Relaxed structures: Pm-3m NiAl(111) on P-3m1 La2O2S(0001)

1 cell of NiAl(111) on 1 of La2O2S(0001), with [1-10] along [11-20]; the film is strained by +0.0% and +0.0% in the plane and +0.2% along its normal. The learned potential PET-MAD placed the film on the substrate, for up to three pairs of terminations. DFT then relaxed up to 6 Å on each side of the interface, with the rest of the substrate held and the rest of the film rigid, and the same atoms of each slab alone.

The strained slab of Pm-3m NiAl(111) alone (7 Al and 7 Ni atoms), relaxed in r2SCAN+rVV10:
14
Lattice="4.0424 0 0 -2.0212 3.5008 0 0 0 24" pbc="T T F"
Al 2.013 1.175 6.802
Ni -0.006 2.34 7.641
Al 4.036 0.007 8.291
Ni 2.013 1.174 9.219
Al -0.007 2.34 10.041
Ni 4.039 0.004 10.833
Al 2.018 1.171 11.684
Ni -0.002 2.338 12.495
Al 4.038 0.003 13.347
Ni 2.015 1.169 14.141
Al -0.005 2.337 14.931
Ni 4.039 0.003 15.841
Al 2.017 1.17 16.677
Ni -0.003 2.336 17.19

The interface (7 Al, 6 La, 7 Ni, 6 O and 3 S atoms), relaxed in r2SCAN+rVV10:
29
Lattice="4.0424 0 0 -2.0212 3.5008 0 0 0 44.8" pbc="T T F"
O -0.005 2.33 6.821
La 2.015 1.164 7.389
S 4.037 0.001 9.356
La -0.007 2.331 11.314
O 2.021 1.167 11.946
O 0 2.334 13.726
La 2.021 1.167 14.36
S 0 0 16.301
La 0 2.334 18.243
O 2.021 1.167 18.877
O 0 2.334 20.657
La 2.021 1.168 21.292
S -0.001 0.002 23.233
La -0.001 2.338 25.178
O 2.02 1.171 25.627
Ni 2.024 1.171 27.544
Al 0.004 0.004 28.23
Ni 0.003 2.338 29.017
Al 2.03 1.169 29.896
Ni 0.012 0 30.714
Al 0.012 2.334 31.518
Ni 2.033 1.168 32.347
Al 0.013 0 33.174
Ni 0.013 2.334 34.012
Al 2.034 1.168 34.825
Ni -2.009 3.499 35.62
Al 0.012 2.333 36.554
Ni 2.034 1.168 37.246
Al -2.009 3.5 38.054

The strained slab of Pm-3m NiAl(111) alone (7 Al and 7 Ni atoms), relaxed in r2SCAN+rVV10:
14
Lattice="4.0424 0 0 -2.0212 3.5008 0 0 0 24" pbc="T T F"
Ni 2.026 1.179 6.81
Al 0.005 0.012 7.315
Ni 0.005 2.346 8.14
Al 2.029 1.177 9.067
Ni 0.009 0.009 9.837
Al 0.007 2.344 10.657
Ni 2.027 1.178 11.492
Al 0.006 0.011 12.309
Ni 0.006 2.345 13.147
Al 2.027 1.179 13.96
Ni 0.005 0.009 14.755
Al 0.005 2.344 15.689
Ni 2.026 1.179 16.381
Al 0.005 0.01 17.189
